Relaxed structures from a DFT study of interstitial Cr in Ge4Se3S (P-1)

They can include metastable forms and reference structures, such as a clean host or a free molecule. Learned potentials proposed many of the starting structures, and made any amorphous part.

A periodic cell (CrGe32S8Se24, atomic moments summing to 3.3 μB), relaxed in r2SCAN+rVV10:
65
Lattice="-11.7588 0.0165 -0.0215 3.5389 -2.9523 -10.8487 -3.7098 -11.5476 0.0072" pbc="T T T"
Ge -7.071 -7.619 -9.702
Ge -11.722 -13.451 -9.505
Ge -5.88 -13.412 -9.496
Ge -1.142 -7.673 -9.547
Ge -4.536 -4.808 -9.465
Ge 1.304 -4.806 -9.457
Ge -9.32 -10.602 -9.441
Ge -3.499 -10.505 -9.425
Se -9.531 -8.049 -9.291
Se -7.084 -5.12 -9.277
Se -8.393 -13.813 -9.226
Se -5.998 -10.89 -9.169
Se -3.629 -7.991 -9.173
Se -1.214 -5.106 -9.213
Se -2.473 -13.83 -9.131
Se -0.07 -10.954 -9.136
S -8.909 -10.936 -7.059
Se -6.516 -8.028 -7.116
S -10.008 -5.152 -7.111
S -4.102 -5.107 -7.069
S -3.017 -10.902 -7.034
Se -0.695 -8.008 -7.005
Se -7.632 -2.222 -7.013
Se -1.751 -2.181 -6.99
Ge -9.96 -7.559 -6.814
Ge -7.619 -4.759 -6.801
Ge -8.822 -13.352 -6.713
Ge -6.533 -10.574 -6.662
Ge -12.392 -10.515 -6.653
Ge -1.717 -4.734 -6.718
Ge -2.966 -13.297 -6.61
Ge -3.999 -7.508 -6.64
Ge -7.75 -7.098 -4.982
Ge -10.23 -9.731 -4.18
Ge -5.49 -3.944 -4.161
Ge -6.855 -12.649 -4.128
Ge -2.081 -6.923 -4.144
Se -5.365 -6.49 -4.077
Ge -11.327 -3.976 -4.128
Ge -9.003 -1.186 -4.144
Ge -4.363 -9.743 -4.046
S -7.842 -9.361 -4.048
Se -10.206 -12.297 -3.823
Se -4.334 -12.283 -3.803
S -1.981 -9.328 -3.763
Se -11.288 -6.509 -3.84
S -8.951 -3.601 -3.799
S -3.105 -3.519 -3.803
Cr -6.68 -7.962 -2.502
Se -10.689 -9.365 -1.677
Se -9.443 -0.667 -1.651
Se -2.574 -6.42 -1.636
Se -5.988 -3.652 -1.647
Se -11.885 -3.583 -1.644
Se -3.579 -0.685 -1.605
Se -4.815 -9.401 -1.467
Se -8.422 -6.436 -1.537
Ge -13.219 -9.685 -1.41
Ge -8.502 -3.942 -1.408
Ge -2.668 -3.901 -1.422
Ge -10.87 -6.855 -1.334
Ge -6.066 -1.105 -1.312
Ge -0.179 -1.068 -1.294
Ge -4.961 -6.818 -0.873
Ge -7.311 -9.848 -0.784

A periodic cell (CrGe72S18Se54, charge +1, atomic moments summing to 4 μB), relaxed in r2SCAN+rVV10:
145
Lattice="7.2487 8.5952 -10.8559 7.1351 8.7137 10.8612 10.3895 -8.62 10.8881" pbc="T T T"
S 5.506 6.353 -7.068
Se 7.925 9.245 -7.012
Ge 7.884 6.643 -6.714
Ge 7.561 4.603 -4.098
Ge 13.446 4.593 -4.094
Ge 10.068 7.543 -4.108
Se 9.156 10.681 -3.932
Se 10.092 4.99 -3.838
S 12.451 7.938 -3.778
Se 10.598 2.137 -1.624
Se 4.714 2.158 -1.628
Se 13.017 5.036 -1.601
Se 7.117 5.091 -1.607
Se 9.528 7.897 -1.632
Se 11.972 10.818 -1.617
Ge 6.991 7.644 -1.46
Ge 11.748 13.351 -1.472
Ge 2.189 1.837 -1.425
Ge 13.942 1.789 -1.412
Ge 8.065 1.852 -1.396
Ge 12.882 7.577 -1.412
Ge 9.457 10.437 -1.39
Ge 4.618 4.702 -1.348
Ge 10.507 4.664 -1.336
Ge 17.802 1.035 1.329
Ge 11.939 1.042 1.353
Ge 6.07 1.052 1.368
Ge 8.51 3.918 1.444
Ge 14.359 3.911 1.432
Ge 10.87 6.823 1.354
Ge 16.729 6.814 1.358
Ge 13.293 9.669 1.441
Ge 15.641 12.575 1.35
Se 8.364 6.457 1.629
Se 10.767 9.356 1.64
Se 13.136 12.207 1.622
Se 3.558 0.676 1.68
Se 9.437 0.678 1.651
Se 15.329 0.651 1.654
Se 5.979 3.591 1.673
Se 11.842 3.579 1.663
Se 17.743 3.56 1.653
Se 14.233 6.441 1.658
Se 16.642 9.339 1.672
Se 15.555 15.111 1.661
S 4.143 -2.237 3.815
S 10.029 -2.227 3.832
S 14.797 3.545 3.826
S 8.95 3.561 3.817
Se 5.412 6.497 3.838
S 7.855 9.341 3.778
S 13.725 9.319 3.813
Se 10.168 12.257 3.824
Se 6.498 0.705 3.858
Se 12.341 0.702 3.871
S 3.128 3.517 3.869
Se 11.268 6.487 3.859
Se 17.142 6.469 3.881
Se 16.055 12.234 3.855
Ge 9.02 1.135 4.147
Ge 14.842 1.119 4.122
Ge 17.158 3.94 4.11
Ge 7.938 6.929 4.119
Ge 10.234 9.713 4.124
Ge 12.685 12.636 4.116
Ge 18.581 12.638 4.146
Ge 6.529 -1.853 4.158
Ge 12.41 -1.864 4.165
Ge 3.222 1.037 4.189
Ge 11.331 3.94 4.155
Ge 5.575 3.968 4.165
Ge 13.784 6.9 4.156
Ge 16.102 9.69 4.162
Ge 16.975 1.418 6.049
Ge 19.74 4.658 5.981
Ge 14.525 -1.072 6.75
Ge 7.6 4.755 6.739
Ge 12.377 10.521 6.743
Ge 18.262 10.484 6.749
Ge 12.066 -4.001 6.786
Ge 8.694 -1.02 6.755
Ge 5.166 1.772 6.761
Ge 11.033 1.779 6.752
Ge 13.445 4.731 6.77
Ge 9.911 7.563 6.759
Ge 15.796 7.583 6.791
Se 8.725 -3.579 7.032
Se 14.589 -3.607 7.043
S 16.933 -0.767 7.005
Se 7.676 2.202 7.031
Se 13.559 2.192 7.036
S 21.834 5.131 7
Se 18.315 7.923 7.038
Se 12.436 7.968 7.023
S 11.082 -0.647 7.08
S 9.973 5.138 7.086
S 14.757 10.898 7.088
S 20.645 10.875 7.088
Cr 17.646 3.66 7.309
S 15.78 5.19 7.28
Se 8.163 -0.676 9.243
Se 14.05 -0.682 9.232
Se 10.581 2.229 9.242
Se 16.469 2.253 9.239
Se 7.033 5.121 9.22
Se 12.904 5.09 9.239
Se 18.796 5.052 9.235
Se 9.224 -6.445 9.252
Se 11.641 -3.542 9.276
Se 9.463 8.014 9.251
Se 15.34 8.038 9.27
Se 21.233 7.959 9.259
Ge 11.518 -0.994 9.447
Ge 9.126 -3.904 9.528
Ge 8.074 1.864 9.528
Ge 13.985 1.875 9.522
Ge 10.389 4.763 9.456
Ge 12.833 7.633 9.516
Ge 18.711 7.565 9.531
Ge 6.946 7.652 9.499
Ge 16.364 4.702 9.85
Ge 15.397 -1.787 12.229
Ge 14.27 3.985 12.245
Ge 20.142 3.985 12.205
Ge 13.015 -4.697 12.327
Ge 11.92 1.07 12.309
Ge 17.794 1.077 12.293
Ge 10.837 6.848 12.312
Ge 22.598 6.809 12.314
Ge 16.712 6.855 12.329
Se 12.878 -2.18 12.513
Se 15.268 0.748 12.534
Se 11.768 3.603 12.505
Se 17.639 3.616 12.533
Se 14.186 6.519 12.539
Se 20.066 6.517 12.535
S 12.361 0.726 14.696
Se 14.693 3.642 14.739
Ge 12.413 -1.695 14.982
Ge 14.759 1.094 15.027
Ge 17.216 4.063 15.038
Ge 14.44 -1.02 17.625
Ge 16.896 1.925 17.627
Se 16.955 -0.624 17.887
S 19.277 2.29 17.965

A periodic cell (CrGe72S18Se54, charge +1, atomic moments summing to 3.9 μB), relaxed in r2SCAN+rVV10:
145
Lattice="7.2487 8.5952 -10.8559 7.1351 8.7137 10.8612 10.3895 -8.62 10.8881" pbc="T T T"
Se 7.865 9.222 -7.062
S 5.633 6.451 -7.048
Ge 8.094 6.644 -6.845
Ge 13.428 4.631 -4.099
Ge 9.98 7.619 -4.051
Ge 7.515 4.701 -4.037
Se 10.052 5.065 -3.847
S 7.088 7.537 -3.812
S 12.477 7.966 -3.761
Se 4.695 2.168 -1.638
Se 10.578 2.175 -1.62
Se 12.996 5.072 -1.606
Se 11.927 10.859 -1.616
Se 7.152 4.972 -1.52
Ge 7.057 7.553 -1.454
Se 9.61 7.936 -1.534
Ge 2.178 1.837 -1.434
Ge 8.051 1.805 -1.428
Ge 13.919 1.839 -1.441
Ge 10.476 4.716 -1.355
Ge 12.892 7.625 -1.418
Ge 11.782 13.394 -1.431
Ge 4.626 4.69 -1.316
Ge 9.433 10.47 -1.323
Ge 11.883 1.086 1.295
Ge 17.809 1.053 1.303
Ge 6.053 1.058 1.355
Ge 8.493 3.913 1.45
Ge 14.328 3.954 1.378
Ge 10.864 6.836 1.364
Ge 16.747 6.791 1.385
Ge 15.672 12.527 1.352
Se 15.283 0.703 1.537
Ge 13.289 9.711 1.459
Se 15.624 15.076 1.547
Se 9.407 0.679 1.65
Se 11.817 3.611 1.646
Se 8.353 6.459 1.645
Se 3.548 0.675 1.665
Se 5.962 3.585 1.666
Se 17.741 3.553 1.68
Se 14.228 6.469 1.662
Se 16.667 9.32 1.675
Se 10.773 9.376 1.672
Se 13.152 12.257 1.696
S 4.169 -2.236 3.796
S 10.063 -2.23 3.834
Se 12.321 0.723 3.828
S 14.786 3.544 3.784
S 3.063 3.556 3.815
S 8.921 3.56 3.827
S 7.849 9.331 3.808
S 13.734 9.332 3.831
Se 6.462 0.707 3.866
Ge 14.741 1.206 3.907
Se 17.152 6.435 3.894
Se 5.391 6.496 3.861
Se 11.257 6.501 3.876
Se 16.079 12.228 3.856
Se 10.187 12.274 3.87
Ge 7.918 6.905 4.136
Ge 6.547 -1.847 4.154
Ge 12.43 -1.848 4.158
Ge 3.17 1.146 4.176
Ge 8.977 1.138 4.153
Ge 5.454 3.945 4.156
Ge 17.192 3.896 4.167
Ge 11.302 3.951 4.155
Ge 13.779 6.913 4.164
Ge 10.232 9.708 4.158
Ge 16.124 9.681 4.166
Ge 12.704 12.663 4.211
Cr 16.254 -0.148 5.41
Ge 14.24 -1.136 6.726
Ge 16.929 2.021 6.707
Ge 7.588 4.752 6.737
Ge 9.92 7.562 6.744
Ge 12.424 10.513 6.742
Ge 12.031 -4.03 6.779
Ge 8.66 -1.01 6.763
Ge 5.146 1.762 6.755
Ge 10.969 1.807 6.765
Ge 13.437 4.777 6.76
Ge 19.368 4.778 6.763
Ge 15.779 7.578 6.775
Ge 18.24 10.533 6.751
Se 8.71 -3.566 7.019
Se 14.558 -3.594 7.039
Se 7.659 2.202 7.028
Se 13.492 2.221 6.998
Se 19.409 2.216 7.026
Se 12.442 7.968 7.03
Se 18.309 7.982 7.026
S 11.061 -0.627 7.068
S 9.974 5.136 7.074
S 15.833 5.136 7.064
S 21.736 5.143 7.092
S 14.776 10.874 7.092
S 20.63 10.913 7.062
Se 9.203 -6.432 9.231
Se 14.058 -0.686 9.174
Se 16.457 2.18 9.166
Se 7.058 5.111 9.225
Se 12.934 5.096 9.248
Se 18.816 5.107 9.247
Se 9.472 8.013 9.231
Se 21.217 8.006 9.242
Se 11.623 -3.548 9.264
Se 8.199 -0.68 9.255
Se 10.57 2.237 9.255
Se 15.374 7.95 9.272
Ge 11.5 -1.004 9.443
Ge 10.407 4.778 9.444
Ge 16.293 4.751 9.425
Ge 9.105 -3.897 9.517
Ge 8.066 1.851 9.536
Ge 13.941 1.851 9.474
Ge 6.963 7.645 9.49
Ge 12.861 7.627 9.537
Ge 18.71 7.643 9.525
Ge 15.393 -1.807 12.246
Ge 14.307 3.974 12.231
Ge 20.196 3.966 12.248
Ge 13.03 -4.718 12.327
Ge 11.943 1.059 12.311
Ge 17.833 1.059 12.321
Ge 10.909 6.848 12.283
Ge 16.74 6.848 12.319
Ge 22.614 6.857 12.301
Se 12.874 -2.174 12.505
Se 15.301 0.734 12.499
Se 11.793 3.606 12.508
Se 17.679 3.607 12.504
Se 14.222 6.512 12.523
Se 20.113 6.512 12.538
S 12.377 0.7 14.678
Se 14.708 3.641 14.731
Ge 12.445 -1.723 15
Ge 14.765 1.085 14.991
Ge 17.235 4.043 14.999
Ge 11.355 4.054 14.998
Ge 14.42 -1.029 17.613
Ge 16.868 1.914 17.607
Se 16.946 -0.632 17.885
S 19.252 2.28 17.949

A periodic cell (CrGe32S8Se24, charge +3, atomic moments summing to 2.6 μB), relaxed in r2SCAN+rVV10:
65
Lattice="-11.7588 0.0165 -0.0215 3.5389 -2.9523 -10.8487 -3.7098 -11.5476 0.0072" pbc="T T T"
Ge 1.017 -4.52 -10.144
Ge -11.784 -13.403 -9.661
Ge -1.138 -7.582 -9.653
Ge -5.873 -13.443 -9.55
Ge -3.379 -10.57 -9.452
Ge -6.899 -7.705 -9.46
Ge -9.265 -10.598 -9.415
Ge -4.51 -4.81 -9.443
Se -8.379 -13.82 -9.279
Se -2.553 -13.677 -9.333
Se -1.34 -5.072 -9.326
Se -5.908 -10.915 -9.247
Se -0.02 -10.918 -9.23
Se -9.42 -8.025 -9.211
Se -3.582 -8.021 -9.222
Se -7.083 -5.168 -9.244
S -10.176 -4.971 -7.275
S -8.82 -10.949 -7.075
S -2.953 -10.917 -7.072
Se -0.635 -7.973 -7.069
S -4.127 -5.135 -7.076
Se -7.616 -2.219 -7.097
Se -6.508 -8.013 -6.987
Ge -7.743 -4.646 -6.976
Se -1.749 -2.202 -7.034
Ge -10.02 -7.401 -6.939
Ge -8.757 -13.372 -6.789
Ge -2.927 -13.354 -6.778
Ge -6.422 -10.565 -6.76
Ge -12.339 -10.529 -6.759
Ge -1.709 -4.74 -6.774
Ge -4.012 -7.552 -6.735
Cr -9.265 -5.678 -5.222
Ge -12.676 -12.694 -4.284
Ge -1.982 -7.053 -4.316
Ge -3.091 -1.237 -4.257
Ge -4.329 -9.781 -4.198
Ge -10.209 -9.692 -4.151
Ge -5.489 -3.978 -4.175
Ge 0.218 -3.877 -4.033
Se -4.308 -12.339 -3.883
Se -10.183 -12.244 -3.88
S -1.925 -9.442 -3.879
S -3.099 -3.627 -3.855
S -7.788 -9.348 -3.751
Ge -7.731 -7.037 -3.819
Se -5.343 -6.536 -3.816
Se -11.216 -6.425 -3.799
S -9.072 -3.687 -3.849
Se -9.444 -0.74 -1.763
Se -10.741 -9.376 -1.673
Se -4.802 -9.414 -1.668
Se -2.36 -6.522 -1.748
Se -6.018 -3.579 -1.685
Se -3.608 -0.685 -1.667
Se -11.915 -3.581 -1.592
Ge -13.273 -9.734 -1.502
Se -8.262 -6.5 -1.475
Ge -2.661 -4.014 -1.481
Ge -8.492 -3.959 -1.395
Ge -0.183 -1.06 -1.395
Ge -6.147 -1.042 -1.359
Ge -7.322 -9.695 -1.341
Ge -4.819 -6.911 -1.291
Ge -10.773 -6.895 -1.197

A periodic cell (CrGe32S8Se24, charge +3, atomic moments summing to 2.6 μB), relaxed in r2SCAN+rVV10:
65
Lattice="-11.7588 0.0165 -0.0215 3.5389 -2.9523 -10.8487 -3.7098 -11.5476 0.0072" pbc="T T T"
Ge -0.341 -13.218 -10.153
Ge -5.91 -13.458 -9.511
Ge -9.364 -10.592 -9.529
Ge -6.915 -7.72 -9.495
Ge -1.031 -7.69 -9.507
Ge 1.315 -4.753 -9.511
Ge -3.456 -10.589 -9.442
Ge -4.478 -4.858 -9.376
Se -2.685 -13.781 -9.302
Se -0.154 -10.823 -9.303
Se -8.457 -13.857 -9.228
Se -5.987 -10.926 -9.248
Se -9.416 -8.07 -9.246
Se -3.543 -8.054 -9.238
Se -7.014 -5.159 -9.215
Se -1.156 -5.147 -9.188
Se -7.875 -2.074 -7.3
S -8.9 -10.983 -7.096
S -3.042 -10.916 -7.055
S -9.931 -5.157 -7.097
Se -6.5 -8.015 -7.018
Se -0.621 -8.003 -7.006
S -4.056 -5.201 -7.03
Se -1.848 -2.217 -7.024
Ge -8.999 -13.296 -6.914
Ge -7.674 -4.638 -6.925
Ge -6.47 -10.578 -6.765
Ge -0.644 -10.573 -6.761
Ge -9.86 -7.605 -6.753
Ge -3.966 -7.622 -6.751
Ge -2.994 -13.326 -6.747
Ge -1.701 -4.76 -6.714
Cr -6.889 -2.872 -5.2
Ge -11.228 -4.076 -4.364
Ge -4.359 -9.813 -4.213
Ge -10.243 -9.644 -4.224
Ge -2.007 -6.99 -4.207
Ge -12.88 -12.572 -4.06
Ge -7.913 -6.871 -4.139
Ge -3.2 -1.162 -4.136
Se -4.385 -12.334 -3.872
Se -11.221 -6.592 -3.902
Se -10.327 -12.319 -3.815
S -1.994 -9.423 -3.837
S -7.886 -9.285 -3.818
Se -5.348 -6.538 -3.787
Ge -5.258 -4.11 -3.798
S -3.007 -3.594 -3.762
S -8.79 -3.48 -3.839
Se -11.719 -3.648 -1.819
Se -10.804 -9.398 -1.713
Se -4.957 -9.35 -1.653
Se -2.399 -6.525 -1.662
Se -3.609 -0.668 -1.653
Se -8.335 -6.452 -1.646
Se -9.504 -0.688 -1.597
Ge -13.324 -9.69 -1.488
Se -5.885 -3.626 -1.469
Ge -7.513 -9.669 -1.423
Ge -10.851 -6.847 -1.364
Ge -2.442 -4.017 -1.377
Ge -8.421 -3.949 -1.354
Ge -0.223 -1.168 -1.391
Ge -4.902 -6.82 -1.254
Ge -6.053 -1.096 -1.251

A periodic cell (CrGe32S8Se24, charge +1, atomic moments summing to 3.9 μB), relaxed in r2SCAN+rVV10:
65
Lattice="-11.7588 0.0165 -0.0215 3.5389 -2.9523 -10.8487 -3.7098 -11.5476 0.0072" pbc="T T T"
Ge -11.842 -13.361 -9.563
Ge -5.911 -13.387 -9.58
Ge -9.373 -10.506 -9.473
Ge -6.926 -7.674 -9.466
Ge -1.06 -7.704 -9.499
Ge -3.453 -10.528 -9.371
Ge -4.493 -4.777 -9.416
Ge 1.442 -4.752 -9.401
Se -8.418 -13.774 -9.309
Se -1.077 -5.153 -9.3
Se -5.974 -10.893 -9.16
Se -0.126 -10.873 -9.151
Se -9.446 -7.992 -9.169
Se -2.545 -13.775 -9.124
Se -3.571 -7.99 -9.136
Se -6.974 -5.139 -9.142
S -8.911 -10.913 -7.059
S -3.029 -10.862 -6.985
Se -0.662 -7.958 -6.983
S -9.917 -5.109 -7.032
S -3.933 -5.074 -7.01
Se -1.753 -2.285 -7.046
Se -7.659 -2.18 -7.031
Ge -8.95 -13.246 -6.933
Se -6.537 -8.012 -6.946
Ge -1.476 -4.843 -6.823
Ge -6.512 -10.551 -6.665
Ge -9.902 -7.521 -6.661
Ge -7.553 -4.722 -6.666
Ge -2.95 -13.26 -6.573
Ge -0.637 -10.489 -6.636
Ge -4.015 -7.563 -6.595
Cr -3.726 -3.066 -5.443
Ge -6.779 -12.426 -4.155
Ge -10.304 -9.691 -4.087
Ge -4.292 -9.696 -4.102
Ge -7.98 -6.919 -4.072
Ge -5.774 -4.024 -4.135
Ge -8.992 -1.174 -4.092
Ge -2.106 -6.789 -4.01
Ge 0.337 -3.915 -4.037
Se -10.203 -12.227 -3.836
Se -4.307 -12.241 -3.817
S -7.909 -9.322 -3.765
S -1.958 -9.348 -3.759
Se -5.461 -6.474 -3.8
Se -11.333 -6.432 -3.82
S -2.487 -3.999 -3.778
S -8.864 -3.564 -3.761
Se -5.873 -3.579 -1.675
Se -3.539 -0.694 -1.699
Se -10.807 -9.31 -1.605
Se -4.92 -9.336 -1.614
Se -8.379 -6.443 -1.576
Se -9.426 -0.684 -1.614
Se -2.47 -6.528 -1.482
Se -11.724 -3.583 -1.53
Ge -13.334 -9.678 -1.441
Ge -7.424 -9.693 -1.408
Ge -2.526 -3.959 -1.409
Ge -8.443 -3.89 -1.409
Ge -6.032 -1.056 -1.368
Ge -10.891 -6.779 -1.317
Ge -4.992 -6.815 -1.259
Ge -0.143 -1.079 -1.278

A periodic cell (CrGe32S8Se24, charge +3, net moment 3 μB), relaxed in HSE06:
65
Lattice="-11.7588 0.0165 -0.0215 3.5389 -2.9523 -10.8487 -3.7098 -11.5476 0.0072" pbc="T T T"
Ge -3.754 -10.292 -10.459
Ge -11.712 -13.421 -9.563
Ge -7.053 -7.6 -9.626
Ge -5.761 -13.363 -9.461
Ge -1.14 -7.666 -9.512
Ge 1.326 -4.753 -9.526
Ge -9.265 -10.542 -9.442
Ge -4.488 -4.827 -9.403
Se -2.465 -13.768 -9.27
Se -0.025 -10.904 -9.26
Se -9.526 -8.013 -9.299
Se -7.033 -5.091 -9.264
Se -8.272 -13.816 -9.204
Se -3.678 -8.094 -9.235
Se -1.197 -5.113 -9.247
Se -5.825 -10.783 -9.143
Cr -4.618 -9.416 -7.329
S -9.995 -5.1 -7.173
Se -7.613 -2.21 -7.059
S -8.999 -10.943 -6.992
S -2.865 -10.942 -7.036
Se -0.71 -7.97 -7.036
Se -6.613 -7.935 -7.031
Se -1.67 -2.15 -7.003
S -3.971 -5.033 -6.929
Ge -2.879 -13.33 -6.757
Ge -12.299 -10.477 -6.765
Ge -9.963 -7.489 -6.838
Ge -7.627 -4.728 -6.814
Ge -1.56 -4.682 -6.747
Ge -5.108 -1.825 -6.734
Ge -6.935 -10.381 -6.056
Ge -3.988 -7.134 -5.945
Ge -7.817 -7.04 -4.555
Ge -4.176 -9.862 -4.151
Ge -10.302 -9.819 -4.203
Ge -5.427 -3.833 -4.18
Ge -8.966 -1.184 -4.182
Ge -1.935 -7.061 -4.094
Ge 0.433 -3.936 -4.139
Ge -3.022 -1.167 -4.128
S -7.813 -9.425 -3.98
Se -11.276 -6.514 -3.943
Se -5.365 -6.474 -3.928
Se -10.15 -12.327 -3.845
Se -4.215 -12.338 -3.818
S -1.842 -9.406 -3.78
S -8.944 -3.593 -3.836
S -3.041 -3.535 -3.819
Se -8.391 -6.445 -1.858
Se -10.63 -9.395 -1.687
Se -4.755 -9.437 -1.7
Se -2.403 -6.467 -1.706
Se -11.834 -3.6 -1.653
Se -5.978 -3.618 -1.68
Se -9.361 -0.72 -1.659
Se -3.509 -0.746 -1.654
Ge -8.504 -3.895 -1.486
Ge -13.136 -9.76 -1.37
Ge -7.24 -9.813 -1.432
Ge -10.865 -6.878 -1.417
Ge -2.594 -3.897 -1.43
Ge -4.824 -6.954 -1.332
Ge -6.048 -1.084 -1.34
Ge -0.096 -1.086 -1.275

A periodic cell (CrGe32S8Se24, charge +2, net moment 4 μB), relaxed in HSE06:
65
Lattice="-11.7588 0.0165 -0.0215 3.5389 -2.9523 -10.8487 -3.7098 -11.5476 0.0072" pbc="T T T"
Ge -4.852 -4.533 -10.387
Ge -11.83 -13.415 -9.552
Ge -5.945 -13.449 -9.53
Ge -3.481 -10.539 -9.506
Ge -1.072 -7.671 -9.521
Ge -6.903 -7.585 -9.526
Ge -9.297 -10.597 -9.4
Ge 1.365 -4.797 -9.434
Se -8.444 -13.838 -9.273
Se -2.556 -13.814 -9.259
Se -3.571 -8.017 -9.252
Se -5.996 -10.895 -9.245
Se -0.077 -10.906 -9.224
Se -9.41 -8.04 -9.221
Se -7.018 -5.061 -9.245
Se -1.145 -5.144 -9.236
Cr -5.693 -3.721 -7.314
S -3.037 -10.921 -7.131
Se -0.668 -8.015 -7.016
Se -6.495 -7.906 -7.035
S -10.124 -5.175 -7.007
S -3.925 -5.232 -7.036
Se -7.697 -2.188 -6.992
Se -1.817 -2.201 -7.035
S -8.797 -10.768 -6.943
Ge -3.018 -13.308 -6.795
Ge -0.67 -10.539 -6.777
Ge -6.389 -10.427 -6.753
Ge -9.919 -7.596 -6.737
Ge -3.988 -7.598 -6.738
Ge -1.626 -4.731 -6.729
Ge -8.039 -4.637 -6.088
Ge -8.771 -12.896 -5.967
Ge -8.951 -1.247 -4.496
Ge -10.236 -9.616 -4.169
Ge -2.026 -6.973 -4.152
Ge -5.295 -4.08 -4.162
Ge 0.333 -4.044 -4.173
Ge -4.367 -9.727 -4.114
Ge -7.851 -6.955 -4.127
Ge -3.026 -1.233 -4.069
S -8.952 -3.635 -3.959
Se -10.191 -12.226 -3.906
Se -4.301 -12.306 -3.849
S -1.987 -9.378 -3.783
S -7.846 -9.327 -3.802
Se -5.335 -6.565 -3.819
Se -11.268 -6.536 -3.843
S -2.967 -3.601 -3.777
Se -9.47 -0.675 -1.82
Se -10.773 -9.387 -1.676
Se -11.768 -3.624 -1.681
Se -5.903 -3.632 -1.721
Se -3.525 -0.694 -1.66
Se -4.883 -9.392 -1.609
Se -8.325 -6.498 -1.65
Se -2.43 -6.506 -1.63
Ge -8.396 -4.006 -1.482
Ge -13.294 -9.675 -1.448
Ge -7.402 -9.677 -1.408
Ge -2.518 -3.994 -1.355
Ge -5.973 -1.139 -1.365
Ge -10.849 -6.852 -1.33
Ge -4.923 -6.862 -1.275
Ge -0.178 -1.128 -1.323

A periodic cell (CrGe32S8Se24, charge +1, net moment 5 μB), relaxed in HSE06:
65
Lattice="-11.7588 0.0165 -0.0215 3.5389 -2.9523 -10.8487 -3.7098 -11.5476 0.0072" pbc="T T T"
Ge -7.001 -7.597 -9.584
Ge -1.174 -7.589 -9.55
Ge -5.856 -13.469 -9.495
Ge -11.725 -13.433 -9.464
Ge 1.291 -4.739 -9.467
Ge -9.294 -10.547 -9.421
Ge -3.357 -10.52 -9.406
Ge -4.54 -4.749 -9.383
Se -5.873 -10.92 -9.296
Se -9.507 -7.995 -9.318
Se -2.485 -13.776 -9.151
Se -7.063 -5.101 -9.171
Se -1.22 -5.085 -9.162
Se -8.367 -13.764 -9.141
Se -0.018 -10.917 -9.124
Se -3.629 -7.996 -9.136
Se -6.543 -8.043 -7.06
S -9.998 -5.136 -7.087
S -8.729 -10.858 -7.032
S -2.965 -10.898 -7.025
Se -0.701 -7.961 -7.018
Ge -10.048 -7.458 -6.956
S -4.118 -5.087 -7.004
Se -7.628 -2.223 -6.958
Se -1.755 -2.175 -6.994
Ge -6.281 -10.605 -6.829
Ge -12.368 -10.49 -6.681
Ge -7.602 -4.761 -6.689
Ge -1.733 -4.707 -6.655
Ge -8.813 -13.332 -6.613
Ge -2.948 -13.303 -6.65
Ge -4.04 -7.481 -6.6
Cr -8.525 -8.831 -5.445
Ge -10.581 -9.809 -4.1
Ge -2.017 -6.965 -4.066
Ge -7.844 -6.64 -4.132
Ge -5.368 -3.924 -4.099
Ge 0.378 -3.938 -4.059
Ge -9.06 -1.148 -4.074
Ge -6.892 -12.559 -4.01
Ge -4.45 -9.69 -4.03
Se -10.249 -12.258 -3.796
Se -4.362 -12.223 -3.798
S -7.276 -9.76 -3.774
Se -11.279 -6.458 -3.839
Se -5.372 -6.466 -3.82
S -3.039 -3.564 -3.76
S -8.991 -3.549 -3.767
S -1.891 -9.351 -3.738
Se -10.672 -9.357 -1.655
Se -8.327 -6.461 -1.681
Se -2.454 -6.474 -1.595
Se -5.999 -3.566 -1.621
Se -11.89 -3.535 -1.61
Se -9.462 -0.67 -1.585
Se -4.755 -9.378 -1.51
Se -3.547 -0.75 -1.495
Ge -13.242 -9.668 -1.414
Ge -7.313 -9.734 -1.414
Ge -10.822 -6.83 -1.37
Ge -8.503 -3.915 -1.416
Ge -2.656 -3.919 -1.426
Ge -4.926 -6.857 -1.283
Ge -6.067 -1.046 -1.271
Ge -0.215 -1.02 -1.307

A periodic cell (CrGe32S8Se24, net moment 4 μB), relaxed in HSE06:
65
Lattice="-11.7588 0.0165 -0.0215 3.5389 -2.9523 -10.8487 -3.7098 -11.5476 0.0072" pbc="T T T"
Ge -6.992 -7.585 -9.614
Ge -5.867 -13.473 -9.499
Ge -1.153 -7.593 -9.534
Ge -11.713 -13.407 -9.434
Ge -9.295 -10.535 -9.42
Ge -3.352 -10.514 -9.411
Ge -4.545 -4.756 -9.392
Ge 1.329 -4.746 -9.423
Se -5.873 -10.916 -9.312
Se -9.492 -7.985 -9.291
Se -7.051 -5.105 -9.199
Se -1.19 -5.085 -9.154
Se -8.372 -13.767 -9.146
Se -2.473 -13.78 -9.138
Se -0.022 -10.888 -9.122
Se -3.613 -7.996 -9.127
Se -6.54 -8.031 -7.069
S -2.971 -10.898 -7.029
S -8.728 -10.842 -7.031
Se -0.676 -7.954 -7
S -9.957 -5.144 -7.038
S -4.106 -5.098 -6.997
Se -1.753 -2.179 -6.999
Ge -10.014 -7.467 -6.906
Se -7.641 -2.151 -6.932
Ge -6.275 -10.595 -6.844
Ge -12.366 -10.493 -6.661
Ge -8.831 -13.305 -6.601
Ge -2.946 -13.296 -6.641
Ge -4.043 -7.486 -6.568
Ge -7.566 -4.741 -6.611
Ge -1.729 -4.713 -6.649
Cr -8.461 -8.837 -5.392
Ge -7.981 -6.555 -4.235
Ge -10.549 -9.765 -4.098
Ge -2.043 -6.952 -4.055
Ge -5.361 -4.009 -4.105
Ge 0.369 -3.916 -4.066
Ge -9.063 -1.096 -4.068
Ge -6.895 -12.579 -4.02
Ge -4.466 -9.706 -4.031
Se -11.292 -6.445 -3.851
Se -10.239 -12.237 -3.799
Se -4.353 -12.242 -3.789
S -7.225 -9.941 -3.825
Se -5.438 -6.53 -3.842
S -3.027 -3.644 -3.755
S -9.011 -3.48 -3.767
S -1.914 -9.339 -3.739
Se -10.683 -9.335 -1.66
Se -8.372 -6.409 -1.747
Se -2.471 -6.503 -1.582
Se -11.887 -3.553 -1.609
Se -6.008 -3.584 -1.636
Se -9.457 -0.632 -1.577
Ge -7.32 -9.776 -1.488
Se -4.765 -9.397 -1.512
Se -3.532 -0.8 -1.491
Ge -13.255 -9.635 -1.417
Ge -10.832 -6.802 -1.377
Ge -8.528 -3.888 -1.424
Ge -2.661 -3.947 -1.432
Ge -4.958 -6.871 -1.325
Ge -6.054 -1.072 -1.286
Ge -0.203 -1.032 -1.292
